Relaxed surfaces of Cu2HgSiS3Te (Cm)

Miller indices refer to the conventional cell with roughly a = 8.1 Å, b = 8.0 Å, c = 6.7 Å, beta = 127.5°. A slab's termination, or an adsorbate's site, needn't be the most stable one. Unless it was free, the lattice is the bulk crystal's, which may come from another functional.

A (001) slab (6 Cu, 3 Hg, 9 S, 3 Si and 3 Te atoms), relaxed in r2SCAN with the first 10 atoms held:
24
Lattice="5.657 0 0 -0.0379 5.6569 0 0 0 30.208" pbc="T T F"
Cu 1.074 1.453 12.446
Cu 4.173 4.573 12.446
S 0.003 3.182 13.573
S 2.437 5.633 13.573
Si 1.261 4.367 14.859
Hg 3.955 1.691 15.013
S 2.398 3.238 16.311
Te 5.59 0.067 16.465
Cu 1.241 1.866 17.762
Cu 3.761 4.403 17.762
S 3 0.245 8.233
S 5.504 2.476 8.204
Cu 4.309 4.235 8.172
Si 4.225 1.406 9.558
Hg 1.198 4.393 9.582
S 5.375 0.285 11.024
Te 2.841 2.794 11.142
S 2.724 0.46 18.896
S 5.147 2.942 18.892
Si 4.051 1.594 20.159
Hg 1.204 4.418 20.376
S 5.4 0.596 21.483
Cu 4.079 4.615 21.89
Te 2.634 2.701 21.995

A (010) slab (6 Cu, 3 Hg, 9 S, 3 Si and 3 Te atoms), relaxed in r2SCAN:
24
Lattice="6.5589 0 0 -1.8572 6.5059 0 0 0 25.8091" pbc="T T F"
S 2.226 0.835 7.079
Cu 0.272 0.49 7.844
Te 1.618 4.123 8.578
Si 3.032 0.103 8.842
S 5.122 0.715 9.075
Hg -0.734 3.174 9.381
S 2.03 0.767 10.653
Cu 4.626 6.339 10.692
Cu 2.112 3.116 10.932
S 4.301 4.093 11.206
Te 5.626 0.885 12.905
Si 5.431 3.381 12.905
S 1.002 3.801 12.905
Hg 1.232 6.378 12.905
S 4.301 4.093 14.603
Cu 2.112 3.116 14.877
Cu 4.626 6.339 15.117
S 2.03 0.767 15.156
Hg -0.734 3.174 16.428
S 5.122 0.715 16.734
Si 3.032 0.103 16.968
Te 1.618 4.123 17.232
Cu 0.272 0.49 17.965
S 2.226 0.835 18.73

A (001) slab (6 Cu, 3 Hg, 9 S, 3 Si and 3 Te atoms), relaxed in r2SCAN with the first 8 atoms held:
24
Lattice="5.657 0 0 -0.0379 5.6569 0 0 0 28.911" pbc="T T F"
Cu 1.074 1.453 12.446
Cu 4.173 4.573 12.446
S 0.003 3.182 13.573
S 2.437 5.633 13.573
Si 1.261 4.367 14.859
Hg 3.955 1.691 15.013
S 2.398 3.238 16.311
Te 5.59 0.067 16.465
S 0.366 2.016 8.02
S 3.606 5.277 8.02
Cu 2.359 1.287 8.872
Cu 4.348 3.289 8.872
Si 5.218 0.436 9.146
Hg 1.221 4.407 9.864
Te 2.973 2.666 11.005
S 4.99 0.662 11.276
Cu 1.262 1.847 17.814
Cu 3.78 4.383 17.814
S 2.728 0.443 18.859
S 5.194 2.926 18.859
Si 4.069 1.578 20.118
Hg 1.124 4.503 20.691
S 5.181 0.473 21.5
Te 2.813 2.825 21.888

A (11-1) slab (12 Cu, 6 Hg, 18 S, 6 Si and 6 Te atoms), relaxed in r2SCAN with the first 22 atoms held:
48
Lattice="6.647 0 0 1.6575 10.1544 0 0 0 29.3823" pbc="T T F"
S 1.812 4.244 11.496
S 5.965 9.322 11.496
Hg 4.324 3.578 12.171
Hg 1.829 8.655 12.171
Te 1.273 0.865 12.96
Te 5.425 5.942 12.96
Cu 3.638 0.031 13.548
Cu 1.143 5.109 13.548
S 4.523 2.028 14.353
S 2.028 7.105 14.353
Si 6.586 1.731 14.897
Si 4.091 6.808 14.897
S 1.059 3.548 15.244
S 5.211 8.625 15.244
Cu 3.288 3.355 15.808
Cu 7.44 8.432 15.808
S 6.595 0.333 16.537
S 4.1 5.411 16.537
Hg 6.611 4.744 17.212
Hg 4.117 9.822 17.212
Te 3.56 2.031 18
Te 7.713 7.108 18
Te 3.279 5.161 7.704
Hg 4.91 7.554 7.741
Te 6.86 9.621 7.736
Cu 2.439 9.264 9.001
Cu 5.086 4.135 9.113
S 2.111 0.938 9.206
S 6.496 5.895 9.356
Si 4.112 0.496 9.794
Si 1.901 5.647 9.847
S 5.355 2.249 10.195
S 2.966 7.478 10.302
Cu 0.987 2.182 10.756
Cu 5.236 7.265 10.762
Cu 3.425 6.194 18.644
Cu 5.884 1.094 18.682
S 6.812 3.161 19.366
S 4.242 8.244 19.388
Si 6.342 8.124 19.89
Si 2.201 2.669 20
S 3.458 4.54 20.339
Cu 2.973 9.821 20.415
Cu 5.719 4.752 20.494
S 7.376 9.849 20.478
Hg 1.721 5.826 21.27
S 2.225 1.39 21.572
S 6.202 6.7 21.586

A (110) slab (6 Cu, 3 Hg, 9 S, 3 Si and 3 Te atoms), relaxed in r2SCAN with the first 8 atoms held:
24
Lattice="5.657 0 0 -2.6878 6.0794 0 0 0 28.3769" pbc="T T F"
Hg 4.39 1.667 12.077
S -2.475 5.654 12.878
Cu 1.446 4.155 13.257
Te 2.755 2.148 14.201
Si 1.389 0.085 14.608
S -0.041 4.465 15.02
Cu -1.112 2.641 15.985
S 0.252 0.807 16.3
Hg 2.697 0.124 6.832
S 0.155 2.267 8.09
Cu 4.376 0.803 8.894
Te 2.951 4.652 8.915
Si 1.417 2.795 9.659
S 2.609 1.042 10.266
Cu -1.233 5.222 10.919
S 0.307 3.559 11.395
Hg 1.501 5.095 17.128
S 3.102 3.033 17.708
Cu 1.349 1.6 18.196
Te -0.095 5.643 19.276
Si -1.522 3.488 19.569
S -0.084 1.962 19.949
Cu 2.284 5.94 20.267
S 2.869 4.009 21.118
